Relaxed crystal structures

CsMnO4 (Pnma), relaxed in r2SCAN+U:
{"group": "Pnma", "cell": {"a": 10.04, "b": 5.739, "c": 7.972}, "sites": [["Cs", "4c", 0.1955, 0.25, 0.1484], ["Mn", "4c", 0.04, 0.25, 0.7105], ["O", "4c", 0.8846, 0.25, 0.6689], ["O", "4c", 0.1261, 0.25, 0.5427], ["O", "8d", 0.075, 0.0237, 0.8185]]}

Mn2V4O13 (C2/m), relaxed in r2SCAN+U:
{"group": "I2/m", "cell": {"a": 11.94, "b": 3.661, "c": 10.705, "beta": 92.52}, "sites": [["Mn", "2b", 0, 0.5, 0], ["Mn", "2d", 0.5, 0, 0], ["V", "4i", 0.2, 0, 0.0146], ["V", "4i", 0.9944, 0, 0.2213], ["O", "2a", 0, 0, 0], ["O", "4i", 0.3358, 0, 0.0387], ["O", "4i", 0.9767, 0, 0.3742], ["O", "4i", 0.1558, 0.5, 0.0361], ["O", "4i", 0.9741, 0.5, 0.1733], ["O", "4i", 0.1306, 0, 0.2011], ["O", "4i", 0.826, 0, 0.1387]]}

Mn3VO6 (C2), relaxed in r2SCAN+U:
{"group": "C2", "cell": {"a": 10.353, "b": 6.166, "c": 7.065, "beta": 90.62}, "sites": [["Mn", "4c", 0.0896, 0, 0.8381], ["Mn", "4c", 0.0929, 0.4796, 0.8381], ["Mn", "4c", 0.1659, 0.7459, 0.181], ["V", "4c", 0.1632, 0.2425, 0.3937], ["O", "2a", 0, 0.2197, 0], ["O", "2a", 0, 0.7248, 0], ["O", "4c", 0.0783, 0.0141, 0.3227], ["O", "4c", 0.084, 0.4689, 0.3256], ["O", "4c", 0.168, 0.2455, 0.6456], ["O", "4c", 0.1789, 0.7511, 0.6832], ["O", "4c", 0.2414, 0.9984, 0.9927]]}

CsMnVO4 (P1), relaxed in r2SCAN+U:
{"group": "P1", "cell": {"a": 6.003, "b": 6.028, "c": 14.385, "alpha": 89.22, "beta": 78.62, "gamma": 119.56}, "sites": [["Cs", "1a", 0.298, 0.649, 0.053], ["Cs", "1a", 0.7349, 0.3355, 0.9055], ["Cs", "1a", 0.9452, 0.3098, 0.5723], ["Mn", "1a", 0.9174, 0.9524, 0.1112], ["Mn", "1a", 0.3638, 0.0341, 0.4258], ["Mn", "1a", 0.4869, 0.7007, 0.7652], ["V", "1a", 0.5386, 0.2607, 0.1735], ["V", "1a", 0.6416, 0.6739, 0.5098], ["V", "1a", 0.0937, 0.0136, 0.8522], ["O", "1a", 0.9322, 0.8932, -0.0311], ["O", "1a", 0.2992, 0.1632, 0.1078], ["O", "1a", 0.7619, 0.1777, 0.1138], ["O", "1a", 0.6958, 0.5884, 0.1667], ["O", "1a", 0.4069, 0.1133, 0.2858], ["O", "1a", 0.9773, -0.1765, 0.4913], ["O", "1a", 0.547, 0.8419, 0.4476], ["O", "1a", 0.5125, 0.3621, 0.4862], ["O", "1a", 0.5118, 0.6664, 0.6292], ["O", "1a", 0.8538, 0.9179, 0.7892], ["O", "1a", 0.2948, 0.8862, 0.8206], ["O", "1a", 0.2776, 0.3453, 0.8443]]}

CsMnVO4 (R-3m), relaxed in r2SCAN+U:
{"group": "R-3m", "cell": {"a": 6.018, "c": 27.302}, "sites": [["Cs", "6c", 0, 0, 0.1286], ["Mn", "6c", 0, 0, 0.3975], ["V", "6c", 0, 0, 0.2636], ["O", "6c", 0, 0, 0.3251], ["O", "18h", 0.1541, 0.8459, 0.2404]]}

Cs4Mn3V4O15 (R-3), relaxed in r2SCAN+U:
{"group": "R-3", "cell": {"a": 5.983, "c": 49.292}, "sites": [["Cs", "6c", 0, 0, 0.4202], ["Cs", "6c", 0, 0, 0.1305], ["Mn", "3b", 0, 0, 0.5], ["Mn", "6c", 0, 0, 0.2781], ["V", "6c", 0, 0, 0.036], ["V", "6c", 0, 0, 0.2026], ["O", "3a", 0, 0, 0], ["O", "6c", 0, 0, 0.2377], ["O", "18f", 0.2959, 0.0754, 0.0476], ["O", "18f", 0.5097, 0.4902, 0.1416]]}

Cs4Mn3V4O15 (C2/m), relaxed in r2SCAN+U:
{"group": "C2/m", "cell": {"a": 10.353, "b": 6.009, "c": 16.296, "beta": 104.5}, "sites": [["Cs", "4i", 0.1269, 0, 0.2468], ["Cs", "4i", 0.3943, 0, 0.1183], ["Mn", "2a", 0, 0, 0], ["Mn", "4i", 0.1705, 0, 0.6631], ["V", "4i", 0.2829, 0, 0.8905], ["V", "4i", 0.48, 0, 0.605], ["O", "2d", 0, 0.5, 0.5], ["O", "4i", 0.1247, 0, 0.9055], ["O", "4i", 0.2763, 0, 0.7829], ["O", "4i", 0.3172, 0, 0.6042], ["O", "8j", 0.0553, 0.2714, 0.6572], ["O", "8j", 0.1324, 0.2648, 0.0682]]}

Cs4Mn3V4O15 (C2/m), relaxed in r2SCAN:
{"group": "C2/m", "cell": {"a": 10.317, "b": 5.982, "c": 16.306, "beta": 104.29}, "sites": [["Cs", "4i", 0.124, 0, 0.2471], ["Cs", "4i", 0.3933, 0, 0.1189], ["Mn", "2a", 0, 0, 0], ["Mn", "4i", 0.1748, 0, 0.6647], ["V", "4i", 0.284, 0, 0.8916], ["V", "4i", 0.4845, 0, 0.6059], ["O", "2d", 0, 0.5, 0.5], ["O", "4i", 0.1259, 0, 0.9077], ["O", "4i", 0.2753, 0, 0.7836], ["O", "4i", 0.3219, 0, 0.6082], ["O", "8j", 0.0614, 0.2699, 0.6572], ["O", "8j", 0.1306, 0.2636, 0.0679]]}

Cs2Mn2V3O11 (Cm), relaxed in r2SCAN+U:
{"group": "Cm", "cell": {"a": 10.567, "b": 5.683, "c": 11.16, "beta": 86.53}, "sites": [["Cs", "2a", 0.667, 0, 0.36], ["Cs", "2a", -0.0278, 0, 0.5265], ["Mn", "2a", 0.3395, 0, 0.2405], ["Mn", "2a", 0.6551, 0, 0.7267], ["V", "2a", 0.0184, 0, 0.1618], ["V", "2a", 0.2874, 0, 0.5676], ["V", "2a", -0.0085, 0, 0.8566], ["O", "2a", -0.0381, 0, 0.018], ["O", "2a", 0.1781, 0, 0.1618], ["O", "4b", 0.9614, 0.236, 0.2415], ["O", "2a", 0.2727, 0, 0.4147], ["O", "2a", 0.4402, 0, 0.5927], ["O", "4b", 0.2137, 0.2613, 0.6143], ["O", "2a", 0.8532, 0, 0.7956], ["O", "4b", 0.0735, 0.2511, 0.817]]}

Cs4Mn3V4O15 (R3), relaxed in r2SCAN+U:
{"group": "R3", "cell": {"a": 5.888, "c": 49.535}, "sites": [["Cs", "3a", 0, 0, 0.7028], ["Cs", "3a", 0, 0, 0.0764], ["Cs", "3a", 0, 0, 0.1691], ["Cs", "3a", 0, 0, 0.2813], ["Mn", "3a", 0, 0, -0.0021], ["Mn", "3a", 0, 0, 0.4426], ["Mn", "3a", 0, 0, 0.8718], ["V", "3a", 0, 0, 0.3672], ["V", "3a", 0, 0, 0.797], ["V", "3a", 0, 0, 0.5578], ["V", "3a", 0, 0, 0.6301], ["O", "3a", 0, 0, 0.4025], ["O", "3a", 0, 0, 0.8314], ["O", "3a", 0, 0, 0.5931], ["O", "9b", 0.1739, 0.3478, 0.0236], ["O", "9b", 0.8232, 0.647, 0.9737], ["O", "9b", 0.4186, 0.3843, 0.1194], ["O", "9b", 0.5765, 0.6131, 0.2135]]}

Cs4Mn3V4O15 (R3), relaxed in r2SCAN+U:
{"group": "R3", "cell": {"a": 5.91, "c": 50.842}, "sites": [["Cs", "3a", 0, 0, 0.7037], ["Cs", "3a", 0, 0, 0.079], ["Cs", "3a", 0, 0, 0.176], ["Cs", "3a", 0, 0, 0.2925], ["Mn", "3a", 0, 0, 0.0032], ["Mn", "3a", 0, 0, 0.4474], ["Mn", "3a", 0, 0, 0.5652], ["V", "3a", 0, 0, 0.3745], ["V", "3a", 0, 0, 0.8029], ["V", "3a", 0, 0, 0.8734], ["V", "3a", 0, 0, 0.6371], ["O", "3a", 0, 0, 0.4093], ["O", "3a", 0, 0, 0.8377], ["O", "3a", 0, 0, 0.6027], ["O", "9b", 0.1751, 0.3502, 0.031], ["O", "9b", 0.823, 0.646, 0.9817], ["O", "9b", 0.429, 0.3957, 0.1263], ["O", "9b", 0.5812, 0.5555, 0.2156]]}
